Computed properties of In2Li2SrP2 (R-3m)

This crystal was built from Na2Li2SrP2 (R-3m; itself a constructed crystal) by replacing Na by In.

Method
r2SCAN: meta-GGA DFT (VASP), gave the structure
PBEsol: plane-wave DFT (VASP), relaxed for itself
MACE-MPA-0: machine-learned potential, relaxed for itself
rMS-RPBEl: meta-GGA DFT (VASP), relaxed for itself

Computing times, on virtual CPUs of a shared Intel Xeon server
Method | k-points | One run
r2SCAN (VASP) | 9×9×9 | 2.3 min on 4 CPUs
PBEsol (VASP) | 9×9×9 | 2.9 min on 1 CPU
rSCAN (VASP) | 9×9×9 | 7.1 min on 2 CPUs
rMS-RPBEl (VASP) | 9×9×9 | 2.1 min on 4 CPUs
HSE06 (VASP) | 8×8×8 | 24 min on 16 CPUs
MACE-MPA-0 | n/a | under 1 s on 1 CPU
One run is the wall time to compute the 7-atom cell from scratch, at fixed geometry with those k-points, plus any analysis of its bands, orbitals and charges, which differs between methods. HSE06 (VASP) takes its exact exchange from every second k-point along each axis.

The cell's proportions changed by 24% as it relaxed. The formation energy's elemental references include orthorhombic P. rMS-RPBEl is a regularised meta-GGA “made simple”, meant for molecules on metals. The density of states is a broadened average over interpolated bands, and can be 20% or more from the value at the Fermi level itself.

Structure
The crystal is trigonal (R-3m). Its primitive cell in POSCAR format:
In2Li2SrP2
1.0
4.1971 0 0
-2.0985 -3.6348 0
0 2.4232 -9.9842
Li In P Sr
2 2 2 1
Direct
0.5874 0.1748 0.7622
0.4126 0.8252 0.2378
0.8692 0.7385 0.6077
0.1308 0.2615 0.3923
0.734 0.468 0.202
0.266 0.532 0.798
0 0 0

Stability
At 0 K, MACE-MPA-0 finds almost no stiffness against one strain.

Properties
Property | r2SCAN | PBEsol | MACE-MPA-0 | rMS-RPBEl
Formation energy (eV/atom) | −0.604 | −0.509 | −0.501 | −0.485
Volume per atom (Å³) | 21.76 | 21.09 | 23.17 | 22.27
Density of states at E_F (states/eV per atom) | 0.15 | 0.16 | n/a | 0.15

It has no band gap in r2SCAN, and the states at the Fermi level are mainly In s, P p and In p. It has none in HSE06 either.